Relaxed point defects in BaCu2O2 (I41/amd)

Each is one defect in a periodic cell, named by the atoms that it adds and removes. Nearby atoms may have rearranged, and its site needn't be the most stable one. Unless it was free, the lattice is the bulk crystal's, which may come from another functional.

One O vacancy (Ba12Cu24O23), relaxed in r2SCAN:
59
Lattice="-8.594 2.8647 -5.0167 -2.8647 -8.594 5.0167 2.8647 25.782 -5.0167" pbc="T T T"
O -5.736 24.332 -8.675
Cu -4.308 24.339 -7.535
O -2.873 24.343 -6.409
Ba -2.872 21.481 -6.322
O -5.74 15.813 -6.19
O -5.778 21.486 -6.177
Cu -5.729 11.495 -5.164
Cu -5.733 14.288 -5.169
Cu -0.009 22.9 -5.053
Cu -5.741 17.219 -5.042
Cu -5.768 20.071 -5.024
Cu -0.014 20.053 -4.996
O -5.729 12.894 -3.968
O -5.745 7.143 -3.894
O -5.748 18.637 -3.898
O -0.012 18.624 -3.85
Ba -8.6 1.36 -3.778
Ba -8.597 7.232 -3.783
Ba -8.577 12.892 -3.813
Ba -2.88 12.892 -3.807
Ba -2.887 18.619 -3.788
O -8.591 10.043 -3.661
O -2.869 10.027 -3.674
O -2.877 15.751 -3.656
Cu -4.332 4.299 -2.579
Cu -1.411 10.027 -2.574
Cu -7.159 10.037 -2.526
Cu -4.291 10.024 -2.531
Cu -4.301 15.755 -2.516
Cu -1.44 15.761 -2.528
Cu 1.426 15.778 -2.533
Cu 1.41 21.462 -2.54
Cu -9.738 4.297 -2.255
Cu -7.449 4.296 -2.258
O -5.735 4.295 -1.427
O -5.724 10.034 -1.399
O 0.002 10.025 -1.433
O -0.005 15.781 -1.398
Ba -5.731 1.459 -1.28
Ba -5.735 7.139 -1.279
Ba -0.003 7.194 -1.299
Ba -0.01 12.857 -1.301
Ba -0.005 18.622 -1.277
O -8.594 1.375 -1.167
O -2.881 12.862 -1.153
O -2.819 1.433 -1.144
O -2.865 7.19 -1.14
Cu -8.63 -2.883 -0.006
Cu -8.598 -0.03 -0.017
Cu -2.839 -0.001 -0.015
Cu -2.836 2.86 -0.007
Cu -2.864 5.747 -0.022
Cu -2.872 8.597 0.026
O -2.863 -1.448 1.095
O -2.859 4.309 1.1
Ba -5.736 -1.433 1.232
O -5.747 -4.294 1.322
Cu -4.318 -4.303 2.464
O -2.891 -4.32 3.606
